Relaxed structures from a DFT study of these cases:
- a 2-atom In cluster on bare TiN(100)
- a single In adatom on bare TiN(100)
- a 3-atom In cluster on bare TiN(100)
- a 4-atom In cluster on bare TiN(100)
- a 5-atom In cluster on bare TiN(100)
- a 6-atom In cluster on bare TiN(100)

They can include metastable forms and reference structures, such as a clean host or a free molecule. Learned potentials proposed many of the starting structures, and made any amorphous part.

A slab (In3N52Ti52), relaxed in RPBE with the first 52 atoms held:
107
Lattice="10.77 0 0 0 10.77 0 0 0 24.9" pbc="T T F"
N 0 0 2
Ti 2.071 0.414 2
N 4.142 0.828 2
Ti 6.214 1.243 2
N 8.285 1.657 2
Ti 10.356 2.071 2
N 1.657 2.485 2
Ti 3.728 2.9 2
N 5.799 3.314 2
Ti 7.87 3.728 2
N 9.942 4.142 2
Ti 1.243 4.556 2
N 3.314 4.971 2
Ti 5.385 5.385 2
N 7.456 5.799 2
Ti 9.527 6.214 2
N 0.828 6.628 2
Ti 2.9 7.042 2
N 4.971 7.456 2
Ti 7.042 7.87 2
N 9.113 8.285 2
Ti 0.414 8.699 2
N 2.485 9.113 2
Ti 4.556 9.527 2
N 6.628 9.942 2
Ti 8.699 10.356 2
Ti 0 0 4.112
N 2.071 0.414 4.112
Ti 4.142 0.828 4.112
N 6.214 1.243 4.112
Ti 8.285 1.657 4.112
N 10.356 2.071 4.112
Ti 1.657 2.485 4.112
N 3.728 2.9 4.112
Ti 5.799 3.314 4.112
N 7.87 3.728 4.112
Ti 9.942 4.142 4.112
N 1.243 4.556 4.112
Ti 3.314 4.971 4.112
N 5.385 5.385 4.112
Ti 7.456 5.799 4.112
N 9.527 6.214 4.112
Ti 0.828 6.628 4.112
N 2.9 7.042 4.112
Ti 4.971 7.456 4.112
N 7.042 7.87 4.112
Ti 9.113 8.285 4.112
N 0.414 8.699 4.112
Ti 2.485 9.113 4.112
N 4.556 9.527 4.112
Ti 6.628 9.942 4.112
N 8.699 10.356 4.112
N 0.002 0.002 6.302
Ti 2.067 0.42 6.314
N 4.142 0.828 6.294
Ti 6.216 1.242 6.26
N 8.287 1.658 6.297
Ti 10.359 2.072 6.298
N 1.656 2.485 6.298
Ti 3.725 2.898 6.272
N 5.799 3.314 6.274
Ti 7.877 3.726 6.27
N 9.945 4.141 6.303
Ti 1.242 4.549 6.312
N 3.313 4.97 6.296
Ti 5.382 5.386 6.259
N 7.455 5.8 6.273
Ti 9.531 6.208 6.268
N 0.828 6.625 6.297
Ti 2.896 7.042 6.265
N 4.97 7.457 6.274
Ti 7.04 7.87 6.261
N 9.112 8.283 6.274
Ti 0.415 8.701 6.268
N 2.484 9.116 6.296
Ti 4.553 9.529 6.265
N 6.629 9.941 6.274
Ti 8.703 10.361 6.271
Ti 4.183 0.831 8.334
Ti 8.25 1.652 8.343
Ti 5.801 3.318 8.3
Ti 3.348 4.982 8.335
Ti 7.446 5.803 8.298
Ti 0.824 6.655 8.34
Ti 4.972 7.461 8.299
Ti 9.105 8.273 8.3
Ti 2.495 9.091 8.339
Ti 6.633 9.934 8.3
N 10.359 2.071 8.415
Ti 1.694 2.491 8.365
Ti 9.9 4.167 8.364
N 4.569 9.517 8.45
Ti 10.737 10.73 8.362
N 2.074 0.415 8.456
N 6.216 1.24 8.489
N 3.756 2.907 8.451
N 7.856 3.738 8.457
N 1.244 4.557 8.455
N 5.388 5.389 8.477
N 9.507 6.22 8.466
N 2.91 7.053 8.46
N 7.038 7.871 8.47
N 0.402 8.686 8.476
N 8.687 10.341 8.456
In 2.163 0.373 10.928
In 10.283 2.056 10.863
In 1.319 4.625 10.929

A slab (In3N52Ti52), relaxed in PBEsol with the first 52 atoms held:
107
Lattice="10.77 0 0 0 10.77 0 0 0 24.9" pbc="T T F"
N 0 0 2
Ti 2.071 0.414 2
N 4.142 0.828 2
Ti 6.214 1.243 2
N 8.285 1.657 2
Ti 10.356 2.071 2
N 1.657 2.485 2
Ti 3.728 2.9 2
N 5.799 3.314 2
Ti 7.87 3.728 2
N 9.942 4.142 2
Ti 1.243 4.556 2
N 3.314 4.971 2
Ti 5.385 5.385 2
N 7.456 5.799 2
Ti 9.527 6.214 2
N 0.828 6.628 2
Ti 2.9 7.042 2
N 4.971 7.456 2
Ti 7.042 7.87 2
N 9.113 8.285 2
Ti 0.414 8.699 2
N 2.485 9.113 2
Ti 4.556 9.527 2
N 6.628 9.942 2
Ti 8.699 10.356 2
Ti 0 0 4.112
N 2.071 0.414 4.112
Ti 4.142 0.828 4.112
N 6.214 1.243 4.112
Ti 8.285 1.657 4.112
N 10.356 2.071 4.112
Ti 1.657 2.485 4.112
N 3.728 2.9 4.112
Ti 5.799 3.314 4.112
N 7.87 3.728 4.112
Ti 9.942 4.142 4.112
N 1.243 4.556 4.112
Ti 3.314 4.971 4.112
N 5.385 5.385 4.112
Ti 7.456 5.799 4.112
N 9.527 6.214 4.112
Ti 0.828 6.628 4.112
N 2.9 7.042 4.112
Ti 4.971 7.456 4.112
N 7.042 7.87 4.112
Ti 9.113 8.285 4.112
N 0.414 8.699 4.112
Ti 2.485 9.113 4.112
N 4.556 9.527 4.112
Ti 6.628 9.942 4.112
N 8.699 10.356 4.112
N 0.001 0.001 6.236
Ti 2.066 0.419 6.244
N 4.144 0.828 6.234
Ti 6.216 1.242 6.197
N 8.286 1.658 6.238
Ti 10.36 2.073 6.231
N 1.658 2.485 6.226
Ti 3.726 2.897 6.206
N 5.799 3.314 6.218
Ti 7.877 3.725 6.204
N 9.944 4.143 6.237
Ti 1.242 4.549 6.242
N 3.314 4.97 6.235
Ti 5.381 5.385 6.195
N 7.455 5.8 6.216
Ti 9.534 6.209 6.203
N 0.829 6.626 6.238
Ti 2.895 7.042 6.201
N 4.969 7.457 6.218
Ti 7.04 7.871 6.197
N 9.112 8.283 6.218
Ti 0.416 8.701 6.204
N 2.483 9.115 6.238
Ti 4.551 9.53 6.201
N 6.628 9.942 6.218
Ti 8.703 10.362 6.205
Ti 4.187 0.831 8.232
Ti 8.25 1.652 8.239
Ti 1.705 2.493 8.24
Ti 5.801 3.319 8.2
Ti 9.893 4.171 8.25
Ti 3.35 4.984 8.233
Ti 7.444 5.803 8.195
Ti 0.823 6.657 8.239
Ti 4.971 7.462 8.198
Ti 9.105 8.271 8.199
Ti 2.494 9.089 8.239
Ti 6.633 9.933 8.199
Ti 10.732 10.723 8.249
N 2.07 0.418 8.318
N 10.365 2.073 8.29
N 3.759 2.907 8.336
N 7.856 3.738 8.342
N 1.241 4.552 8.316
N 9.504 6.22 8.347
N 2.91 7.054 8.344
N 7.037 7.871 8.35
N 4.57 9.517 8.335
N 8.686 10.34 8.341
N 6.217 1.24 8.368
N 5.388 5.39 8.357
N 0.4 8.684 8.357
In 10.364 2.072 10.625
In 2.142 0.386 10.664
In 1.299 4.609 10.664

A slab (In3N52Ti52), relaxed in RPBE with the first 52 atoms held:
107
Lattice="10.77 0 0 0 10.77 0 0 0 24.9" pbc="T T F"
N 0 0 2
Ti 2.071 0.414 2
N 4.142 0.828 2
Ti 6.214 1.243 2
N 8.285 1.657 2
Ti 10.356 2.071 2
N 1.657 2.485 2
Ti 3.728 2.9 2
N 5.799 3.314 2
Ti 7.87 3.728 2
N 9.942 4.142 2
Ti 1.243 4.556 2
N 3.314 4.971 2
Ti 5.385 5.385 2
N 7.456 5.799 2
Ti 9.527 6.214 2
N 0.828 6.628 2
Ti 2.9 7.042 2
N 4.971 7.456 2
Ti 7.042 7.87 2
N 9.113 8.285 2
Ti 0.414 8.699 2
N 2.485 9.113 2
Ti 4.556 9.527 2
N 6.628 9.942 2
Ti 8.699 10.356 2
Ti 0 0 4.112
N 2.071 0.414 4.112
Ti 4.142 0.828 4.112
N 6.214 1.243 4.112
Ti 8.285 1.657 4.112
N 10.356 2.071 4.112
Ti 1.657 2.485 4.112
N 3.728 2.9 4.112
Ti 5.799 3.314 4.112
N 7.87 3.728 4.112
Ti 9.942 4.142 4.112
N 1.243 4.556 4.112
Ti 3.314 4.971 4.112
N 5.385 5.385 4.112
Ti 7.456 5.799 4.112
N 9.527 6.214 4.112
Ti 0.828 6.628 4.112
N 2.9 7.042 4.112
Ti 4.971 7.456 4.112
N 7.042 7.87 4.112
Ti 9.113 8.285 4.112
N 0.414 8.699 4.112
Ti 2.485 9.113 4.112
N 4.556 9.527 4.112
Ti 6.628 9.942 4.112
N 8.699 10.356 4.112
N 10.768 0 6.299
Ti 2.071 0.414 6.266
N 4.144 0.829 6.299
Ti 6.217 1.241 6.312
N 8.284 1.654 6.301
Ti 10.351 2.066 6.273
N 1.657 2.486 6.276
Ti 3.736 2.896 6.272
N 5.801 3.311 6.301
Ti 7.868 3.721 6.273
N 9.943 4.144 6.274
Ti 1.245 4.557 6.263
N 3.314 4.969 6.275
Ti 5.385 5.379 6.264
N 7.456 5.799 6.278
Ti 9.528 6.219 6.264
N 0.828 6.629 6.275
Ti 2.897 7.041 6.263
N 4.97 7.455 6.274
Ti 7.044 7.878 6.273
N 9.111 8.287 6.301
Ti 0.407 8.703 6.272
N 2.485 9.113 6.276
Ti 4.562 9.532 6.273
N 6.629 9.944 6.301
Ti 8.696 10.358 6.313
Ti 4.094 0.829 8.348
Ti 1.65 2.495 8.302
Ti 9.948 4.159 8.299
Ti 3.307 4.968 8.3
Ti 7.456 5.799 8.304
Ti 0.836 6.631 8.3
Ti 4.965 7.439 8.299
Ti 2.493 9.103 8.302
Ti 0.048 10.769 8.348
N 6.226 1.233 8.438
Ti 8.323 1.708 8.364
N 3.715 2.91 8.449
Ti 5.787 3.353 8.351
Ti 9.125 8.245 8.351
N 0.427 8.688 8.45
Ti 6.589 9.891 8.364
N 8.686 10.365 8.438
N 2.071 0.414 8.496
N 10.367 2.091 8.466
N 7.881 3.746 8.467
N 1.246 4.56 8.472
N 5.38 5.384 8.483
N 9.532 6.215 8.483
N 2.896 7.039 8.472
N 7.031 7.853 8.467
N 4.545 9.508 8.465
In 6.092 1.338 10.822
In 8.822 10.261 10.822
In 7.449 0.404 13.324

A slab (In3N52Ti52), relaxed in PBEsol with the first 52 atoms held:
107
Lattice="10.77 0 0 0 10.77 0 0 0 24.9" pbc="T T F"
N 0 0 2
Ti 2.071 0.414 2
N 4.142 0.828 2
Ti 6.214 1.243 2
N 8.285 1.657 2
Ti 10.356 2.071 2
N 1.657 2.485 2
Ti 3.728 2.9 2
N 5.799 3.314 2
Ti 7.87 3.728 2
N 9.942 4.142 2
Ti 1.243 4.556 2
N 3.314 4.971 2
Ti 5.385 5.385 2
N 7.456 5.799 2
Ti 9.527 6.214 2
N 0.828 6.628 2
Ti 2.9 7.042 2
N 4.971 7.456 2
Ti 7.042 7.87 2
N 9.113 8.285 2
Ti 0.414 8.699 2
N 2.485 9.113 2
Ti 4.556 9.527 2
N 6.628 9.942 2
Ti 8.699 10.356 2
Ti 0 0 4.112
N 2.071 0.414 4.112
Ti 4.142 0.828 4.112
N 6.214 1.243 4.112
Ti 8.285 1.657 4.112
N 10.356 2.071 4.112
Ti 1.657 2.485 4.112
N 3.728 2.9 4.112
Ti 5.799 3.314 4.112
N 7.87 3.728 4.112
Ti 9.942 4.142 4.112
N 1.243 4.556 4.112
Ti 3.314 4.971 4.112
N 5.385 5.385 4.112
Ti 7.456 5.799 4.112
N 9.527 6.214 4.112
Ti 0.828 6.628 4.112
N 2.9 7.042 4.112
Ti 4.971 7.456 4.112
N 7.042 7.87 4.112
Ti 9.113 8.285 4.112
N 0.414 8.699 4.112
Ti 2.485 9.113 4.112
N 4.556 9.527 4.112
Ti 6.628 9.942 4.112
N 8.699 10.356 4.112
N 10.769 0 6.236
Ti 2.071 0.414 6.2
N 4.144 0.829 6.236
Ti 6.217 1.241 6.238
N 8.285 1.655 6.234
Ti 10.351 2.065 6.204
N 1.658 2.485 6.218
Ti 3.737 2.896 6.205
N 5.801 3.312 6.237
Ti 7.867 3.72 6.205
N 9.943 4.143 6.215
Ti 1.246 4.557 6.197
N 3.314 4.969 6.216
Ti 5.384 5.379 6.198
N 7.456 5.799 6.219
Ti 9.528 6.219 6.198
N 0.828 6.629 6.216
Ti 2.896 7.041 6.197
N 4.97 7.455 6.215
Ti 7.045 7.878 6.205
N 9.111 8.286 6.237
Ti 0.405 8.703 6.205
N 2.485 9.113 6.218
Ti 4.562 9.533 6.204
N 6.628 9.943 6.234
Ti 8.695 10.358 6.239
Ti 0.051 0 8.239
Ti 4.092 0.828 8.239
Ti 1.65 2.495 8.198
Ti 5.788 3.356 8.241
Ti 9.947 4.159 8.194
Ti 3.307 4.967 8.196
Ti 7.456 5.799 8.199
Ti 0.835 6.631 8.196
Ti 4.965 7.439 8.194
Ti 9.125 8.243 8.241
Ti 2.493 9.103 8.198
N 6.229 1.232 8.303
Ti 8.326 1.711 8.252
N 10.369 2.093 8.346
N 3.715 2.91 8.335
N 7.883 3.748 8.347
N 7.03 7.85 8.347
N 0.427 8.688 8.335
N 4.543 9.505 8.346
Ti 6.587 9.887 8.252
N 8.684 10.366 8.304
N 2.071 0.414 8.374
N 1.247 4.56 8.351
N 5.38 5.383 8.362
N 9.532 6.215 8.362
N 2.895 7.038 8.351
In 6.129 1.308 10.577
In 8.784 10.29 10.578
In 7.447 0.402 12.98

A slab (In4N52Ti52), relaxed in r2SCAN+rVV10 with the first 52 atoms held:
108
Lattice="10.77 0 0 0 10.77 0 0 0 24.9" pbc="T T F"
N 0 0 2
Ti 2.071 0.414 2
N 4.142 0.828 2
Ti 6.214 1.243 2
N 8.285 1.657 2
Ti 10.356 2.071 2
N 1.657 2.485 2
Ti 3.728 2.9 2
N 5.799 3.314 2
Ti 7.87 3.728 2
N 9.942 4.142 2
Ti 1.243 4.556 2
N 3.314 4.971 2
Ti 5.385 5.385 2
N 7.456 5.799 2
Ti 9.527 6.214 2
N 0.828 6.628 2
Ti 2.9 7.042 2
N 4.971 7.456 2
Ti 7.042 7.87 2
N 9.113 8.285 2
Ti 0.414 8.699 2
N 2.485 9.113 2
Ti 4.556 9.527 2
N 6.628 9.942 2
Ti 8.699 10.356 2
Ti 0 0 4.112
N 2.071 0.414 4.112
Ti 4.142 0.828 4.112
N 6.214 1.243 4.112
Ti 8.285 1.657 4.112
N 10.356 2.071 4.112
Ti 1.657 2.485 4.112
N 3.728 2.9 4.112
Ti 5.799 3.314 4.112
N 7.87 3.728 4.112
Ti 9.942 4.142 4.112
N 1.243 4.556 4.112
Ti 3.314 4.971 4.112
N 5.385 5.385 4.112
Ti 7.456 5.799 4.112
N 9.527 6.214 4.112
Ti 0.828 6.628 4.112
N 2.9 7.042 4.112
Ti 4.971 7.456 4.112
N 7.042 7.87 4.112
Ti 9.113 8.285 4.112
N 0.414 8.699 4.112
Ti 2.485 9.113 4.112
N 4.556 9.527 4.112
Ti 6.628 9.942 4.112
N 8.699 10.356 4.112
Ti 2.07 0.419 6.226
N 8.285 1.657 6.244
Ti 3.729 2.895 6.225
Ti 1.237 4.55 6.221
N 3.312 4.97 6.237
Ti 5.392 5.379 6.221
Ti 9.523 6.212 6.226
N 0.828 6.629 6.237
Ti 2.9 7.042 6.211
N 4.971 7.454 6.237
Ti 7.046 7.872 6.226
Ti 0.407 8.705 6.221
N 2.487 9.114 6.237
Ti 4.563 9.534 6.221
N 10.768 0.001 6.256
N 4.145 0.83 6.257
Ti 6.216 1.246 6.255
Ti 10.353 2.068 6.255
N 1.655 2.484 6.258
N 5.801 3.313 6.256
Ti 7.873 3.725 6.255
N 9.941 4.14 6.256
N 7.457 5.797 6.258
N 9.112 8.287 6.258
N 6.629 9.944 6.256
Ti 8.696 10.359 6.255
Ti 3.302 4.977 8.233
Ti 0.835 6.639 8.233
Ti 4.964 7.444 8.233
Ti 2.497 9.106 8.233
Ti 4.111 0.819 8.282
N 6.214 1.241 8.336
Ti 8.285 1.657 8.291
N 10.356 2.073 8.337
Ti 1.689 2.495 8.282
Ti 5.75 3.343 8.285
N 7.869 3.728 8.338
Ti 9.972 4.191 8.284
Ti 7.447 5.831 8.282
Ti 9.123 8.253 8.282
Ti 6.598 9.893 8.284
N 8.701 10.355 8.339
Ti 0.049 10.74 8.284
N 2.085 0.402 8.383
N 3.714 2.912 8.383
N 1.252 4.576 8.369
N 5.366 5.394 8.369
N 9.539 6.228 8.384
N 2.9 7.042 8.379
N 7.03 7.856 8.384
N 0.433 8.69 8.369
N 4.548 9.508 8.369
In 6.115 1.222 10.717
In 10.45 2.091 10.717
In 7.856 3.792 10.714
In 8.711 10.291 10.715

A slab (In4N52Ti52), relaxed in r2SCAN+rVV10 with the first 52 atoms held:
108
Lattice="10.77 0 0 0 10.77 0 0 0 24.9" pbc="T T F"
N 0 0 2
Ti 2.071 0.414 2
N 4.142 0.828 2
Ti 6.214 1.243 2
N 8.285 1.657 2
Ti 10.356 2.071 2
N 1.657 2.485 2
Ti 3.728 2.9 2
N 5.799 3.314 2
Ti 7.87 3.728 2
N 9.942 4.142 2
Ti 1.243 4.556 2
N 3.314 4.971 2
Ti 5.385 5.385 2
N 7.456 5.799 2
Ti 9.527 6.214 2
N 0.828 6.628 2
Ti 2.9 7.042 2
N 4.971 7.456 2
Ti 7.042 7.87 2
N 9.113 8.285 2
Ti 0.414 8.699 2
N 2.485 9.113 2
Ti 4.556 9.527 2
N 6.628 9.942 2
Ti 8.699 10.356 2
Ti 0 0 4.112
N 2.071 0.414 4.112
Ti 4.142 0.828 4.112
N 6.214 1.243 4.112
Ti 8.285 1.657 4.112
N 10.356 2.071 4.112
Ti 1.657 2.485 4.112
N 3.728 2.9 4.112
Ti 5.799 3.314 4.112
N 7.87 3.728 4.112
Ti 9.942 4.142 4.112
N 1.243 4.556 4.112
Ti 3.314 4.971 4.112
N 5.385 5.385 4.112
Ti 7.456 5.799 4.112
N 9.527 6.214 4.112
Ti 0.828 6.628 4.112
N 2.9 7.042 4.112
Ti 4.971 7.456 4.112
N 7.042 7.87 4.112
Ti 9.113 8.285 4.112
N 0.414 8.699 4.112
Ti 2.485 9.113 4.112
N 4.556 9.527 4.112
Ti 6.628 9.942 4.112
N 8.699 10.356 4.112
Ti 2.07 0.418 6.225
N 8.285 1.657 6.243
Ti 3.729 2.896 6.225
Ti 1.237 4.55 6.22
N 3.312 4.971 6.237
Ti 5.392 5.379 6.22
Ti 9.523 6.213 6.225
N 0.828 6.63 6.237
Ti 2.9 7.042 6.21
N 4.971 7.455 6.237
Ti 7.046 7.871 6.225
Ti 0.408 8.704 6.219
N 2.487 9.114 6.237
Ti 4.562 9.533 6.22
N 10.768 0.001 6.255
N 4.145 0.829 6.257
Ti 6.216 1.246 6.251
Ti 10.354 2.069 6.254
N 1.655 2.484 6.257
N 5.801 3.313 6.255
Ti 7.873 3.727 6.255
N 9.941 4.141 6.255
N 7.457 5.796 6.257
N 9.112 8.287 6.257
N 6.629 9.943 6.255
Ti 8.697 10.358 6.253
Ti 3.302 4.978 8.232
Ti 0.835 6.64 8.232
Ti 4.963 7.446 8.233
Ti 2.496 9.108 8.233
Ti 4.112 0.818 8.28
N 6.213 1.241 8.334
Ti 8.284 1.657 8.288
N 10.356 2.073 8.336
Ti 1.691 2.493 8.28
Ti 5.749 3.342 8.283
N 7.869 3.728 8.336
Ti 9.974 4.191 8.282
Ti 7.445 5.831 8.28
Ti 9.124 8.252 8.28
Ti 6.598 9.893 8.282
N 8.7 10.356 8.336
Ti 0.047 10.741 8.282
N 2.085 0.402 8.382
N 3.714 2.911 8.382
N 1.251 4.576 8.367
N 5.366 5.394 8.367
N 9.54 6.228 8.382
N 2.9 7.042 8.378
N 7.03 7.856 8.382
N 0.433 8.69 8.368
N 4.548 9.508 8.367
In 6.135 1.224 10.711
In 10.435 2.089 10.714
In 7.851 3.807 10.713
In 8.717 10.277 10.714

A slab (In4N52Ti52), relaxed in RPBE with the first 52 atoms held:
108
Lattice="10.77 0 0 0 10.77 0 0 0 24.9" pbc="T T F"
N 0 0 2
Ti 2.071 0.414 2
N 4.142 0.828 2
Ti 6.214 1.243 2
N 8.285 1.657 2
Ti 10.356 2.071 2
N 1.657 2.485 2
Ti 3.728 2.9 2
N 5.799 3.314 2
Ti 7.87 3.728 2
N 9.942 4.142 2
Ti 1.243 4.556 2
N 3.314 4.971 2
Ti 5.385 5.385 2
N 7.456 5.799 2
Ti 9.527 6.214 2
N 0.828 6.628 2
Ti 2.9 7.042 2
N 4.971 7.456 2
Ti 7.042 7.87 2
N 9.113 8.285 2
Ti 0.414 8.699 2
N 2.485 9.113 2
Ti 4.556 9.527 2
N 6.628 9.942 2
Ti 8.699 10.356 2
Ti 0 0 4.112
N 2.071 0.414 4.112
Ti 4.142 0.828 4.112
N 6.214 1.243 4.112
Ti 8.285 1.657 4.112
N 10.356 2.071 4.112
Ti 1.657 2.485 4.112
N 3.728 2.9 4.112
Ti 5.799 3.314 4.112
N 7.87 3.728 4.112
Ti 9.942 4.142 4.112
N 1.243 4.556 4.112
Ti 3.314 4.971 4.112
N 5.385 5.385 4.112
Ti 7.456 5.799 4.112
N 9.527 6.214 4.112
Ti 0.828 6.628 4.112
N 2.9 7.042 4.112
Ti 4.971 7.456 4.112
N 7.042 7.87 4.112
Ti 9.113 8.285 4.112
N 0.414 8.699 4.112
Ti 2.485 9.113 4.112
N 4.556 9.527 4.112
Ti 6.628 9.942 4.112
N 8.699 10.356 4.112
N 10.767 0.002 6.298
Ti 2.069 0.416 6.268
N 4.146 0.83 6.295
Ti 6.218 1.245 6.302
N 8.285 1.657 6.297
Ti 10.351 2.069 6.302
N 1.654 2.484 6.295
Ti 3.73 2.897 6.268
N 5.802 3.312 6.298
Ti 7.872 3.723 6.301
N 9.94 4.139 6.298
Ti 1.238 4.553 6.264
N 3.312 4.971 6.273
Ti 5.389 5.38 6.265
N 7.457 5.796 6.295
Ti 9.525 6.212 6.268
N 0.828 6.63 6.273
Ti 2.9 7.042 6.253
N 4.971 7.454 6.273
Ti 7.044 7.872 6.268
N 9.112 8.288 6.295
Ti 0.41 8.704 6.265
N 2.487 9.113 6.273
Ti 4.561 9.531 6.264
N 6.629 9.944 6.298
Ti 8.697 10.361 6.302
Ti 4.113 0.819 8.337
Ti 1.687 2.494 8.338
Ti 3.304 4.977 8.297
Ti 7.447 5.829 8.338
Ti 0.835 6.637 8.297
Ti 4.965 7.447 8.297
Ti 9.122 8.255 8.337
Ti 2.495 9.107 8.297
N 6.209 1.24 8.443
Ti 8.284 1.657 8.376
N 10.361 2.073 8.442
Ti 5.759 3.339 8.351
N 7.868 3.733 8.441
Ti 9.967 4.182 8.35
Ti 6.603 9.902 8.35
N 8.701 10.351 8.442
Ti 0.04 10.745 8.351
N 2.084 0.403 8.472
N 3.715 2.911 8.472
N 1.252 4.574 8.457
N 5.368 5.395 8.457
N 9.539 6.226 8.472
N 2.9 7.042 8.466
N 7.031 7.858 8.472
N 0.431 8.689 8.457
N 4.547 9.51 8.457
In 6.092 1.222 10.937
In 10.476 2.1 10.935
In 7.844 3.859 10.936
In 8.725 10.232 10.94

A slab (In4N52Ti52), relaxed in PBEsol with the first 52 atoms held:
108
Lattice="10.77 0 0 0 10.77 0 0 0 24.9" pbc="T T F"
N 0 0 2
Ti 2.071 0.414 2
N 4.142 0.828 2
Ti 6.214 1.243 2
N 8.285 1.657 2
Ti 10.356 2.071 2
N 1.657 2.485 2
Ti 3.728 2.9 2
N 5.799 3.314 2
Ti 7.87 3.728 2
N 9.942 4.142 2
Ti 1.243 4.556 2
N 3.314 4.971 2
Ti 5.385 5.385 2
N 7.456 5.799 2
Ti 9.527 6.214 2
N 0.828 6.628 2
Ti 2.9 7.042 2
N 4.971 7.456 2
Ti 7.042 7.87 2
N 9.113 8.285 2
Ti 0.414 8.699 2
N 2.485 9.113 2
Ti 4.556 9.527 2
N 6.628 9.942 2
Ti 8.699 10.356 2
Ti 0 0 4.112
N 2.071 0.414 4.112
Ti 4.142 0.828 4.112
N 6.214 1.243 4.112
Ti 8.285 1.657 4.112
N 10.356 2.071 4.112
Ti 1.657 2.485 4.112
N 3.728 2.9 4.112
Ti 5.799 3.314 4.112
N 7.87 3.728 4.112
Ti 9.942 4.142 4.112
N 1.243 4.556 4.112
Ti 3.314 4.971 4.112
N 5.385 5.385 4.112
Ti 7.456 5.799 4.112
N 9.527 6.214 4.112
Ti 0.828 6.628 4.112
N 2.9 7.042 4.112
Ti 4.971 7.456 4.112
N 7.042 7.87 4.112
Ti 9.113 8.285 4.112
N 0.414 8.699 4.112
Ti 2.485 9.113 4.112
N 4.556 9.527 4.112
Ti 6.628 9.942 4.112
N 8.699 10.356 4.112
N 10.768 0 6.234
Ti 2.07 0.418 6.205
N 4.144 0.829 6.235
Ti 6.216 1.246 6.232
N 8.285 1.657 6.22
Ti 10.354 2.069 6.233
N 1.656 2.484 6.236
Ti 3.729 2.896 6.205
N 5.801 3.314 6.234
Ti 7.873 3.726 6.233
N 9.941 4.141 6.234
Ti 1.237 4.55 6.2
N 3.312 4.971 6.217
Ti 5.391 5.38 6.201
N 7.457 5.798 6.236
Ti 9.523 6.212 6.205
N 0.828 6.629 6.217
Ti 2.9 7.042 6.19
N 4.971 7.455 6.217
Ti 7.046 7.871 6.205
N 9.112 8.286 6.236
Ti 0.408 8.704 6.2
N 2.487 9.113 6.217
Ti 4.562 9.533 6.2
N 6.628 9.943 6.234
Ti 8.697 10.358 6.233
Ti 4.112 0.819 8.239
Ti 8.284 1.657 8.241
Ti 1.69 2.493 8.239
Ti 5.75 3.343 8.242
Ti 9.973 4.191 8.242
Ti 3.303 4.978 8.196
Ti 7.446 5.831 8.239
Ti 0.835 6.64 8.196
Ti 4.963 7.446 8.196
Ti 9.123 8.253 8.239
Ti 2.496 9.107 8.196
Ti 6.598 9.893 8.242
Ti 0.048 10.74 8.242
N 6.214 1.242 8.309
N 10.355 2.072 8.309
N 7.869 3.728 8.309
N 1.252 4.576 8.342
N 5.366 5.394 8.342
N 2.9 7.042 8.347
N 0.433 8.689 8.342
N 4.547 9.508 8.342
N 8.7 10.356 8.309
N 2.085 0.402 8.356
N 3.714 2.912 8.356
N 9.54 6.228 8.356
N 7.03 7.856 8.356
In 6.139 1.226 10.673
In 10.431 2.087 10.674
In 7.854 3.803 10.673
In 8.715 10.281 10.673

A slab (In5N52Ti52), relaxed in r2SCAN+rVV10 with the first 52 atoms held:
109
Lattice="10.77 0 0 0 10.77 0 0 0 24.9" pbc="T T F"
N 0 0 2
Ti 2.071 0.414 2
N 4.142 0.828 2
Ti 6.214 1.243 2
N 8.285 1.657 2
Ti 10.356 2.071 2
N 1.657 2.485 2
Ti 3.728 2.9 2
N 5.799 3.314 2
Ti 7.87 3.728 2
N 9.942 4.142 2
Ti 1.243 4.556 2
N 3.314 4.971 2
Ti 5.385 5.385 2
N 7.456 5.799 2
Ti 9.527 6.214 2
N 0.828 6.628 2
Ti 2.9 7.042 2
N 4.971 7.456 2
Ti 7.042 7.87 2
N 9.113 8.285 2
Ti 0.414 8.699 2
N 2.485 9.113 2
Ti 4.556 9.527 2
N 6.628 9.942 2
Ti 8.699 10.356 2
Ti 0 0 4.112
N 2.071 0.414 4.112
Ti 4.142 0.828 4.112
N 6.214 1.243 4.112
Ti 8.285 1.657 4.112
N 10.356 2.071 4.112
Ti 1.657 2.485 4.112
N 3.728 2.9 4.112
Ti 5.799 3.314 4.112
N 7.87 3.728 4.112
Ti 9.942 4.142 4.112
N 1.243 4.556 4.112
Ti 3.314 4.971 4.112
N 5.385 5.385 4.112
Ti 7.456 5.799 4.112
N 9.527 6.214 4.112
Ti 0.828 6.628 4.112
N 2.9 7.042 4.112
Ti 4.971 7.456 4.112
N 7.042 7.87 4.112
Ti 9.113 8.285 4.112
N 0.414 8.699 4.112
Ti 2.485 9.113 4.112
N 4.556 9.527 4.112
Ti 6.628 9.942 4.112
N 8.699 10.356 4.112
Ti 2.069 0.41 6.228
N 1.653 2.482 6.25
Ti 3.728 2.895 6.214
Ti 7.87 3.733 6.224
Ti 1.237 4.551 6.212
N 3.313 4.969 6.236
Ti 5.391 5.386 6.223
Ti 9.522 6.214 6.221
N 0.83 6.627 6.238
Ti 2.906 7.047 6.219
Ti 0.416 8.702 6.225
Ti 4.557 9.528 6.245
Ti 8.704 10.355 6.241
N 10.768 0.002 6.255
N 4.144 0.828 6.254
Ti 6.218 1.242 6.252
N 8.286 1.659 6.251
Ti 10.348 2.067 6.266
N 5.8 3.313 6.254
N 9.94 4.142 6.256
N 7.456 5.803 6.256
N 4.973 7.458 6.253
Ti 7.041 7.874 6.252
N 9.113 8.285 6.254
N 2.49 9.112 6.255
N 6.627 9.942 6.251
Ti 3.306 4.962 8.233
Ti 0.844 6.625 8.236
Ti 4.102 0.854 8.279
N 6.208 1.246 8.346
Ti 8.266 1.708 8.286
Ti 1.678 2.489 8.264
Ti 5.783 3.349 8.276
Ti 9.94 4.18 8.276
Ti 7.459 5.774 8.28
Ti 4.944 7.409 8.277
Ti 9.161 8.248 8.28
Ti 2.462 9.104 8.288
N 4.562 9.524 8.326
Ti 6.628 9.941 8.296
N 8.704 10.359 8.326
Ti 0.046 10.744 8.288
N 2.072 0.415 8.367
N 10.352 2.068 8.361
N 3.708 2.909 8.373
N 7.862 3.749 8.366
N 1.249 4.564 8.36
N 5.373 5.378 8.383
N 9.545 6.205 8.38
N 2.896 7.021 8.367
N 7.048 7.876 8.351
N 0.434 8.684 8.388
In 6.158 1.341 10.739
In 10.415 2.158 10.739
In 4.43 9.517 10.7
In 8.763 10.348 10.687
In 7.044 7.785 10.758
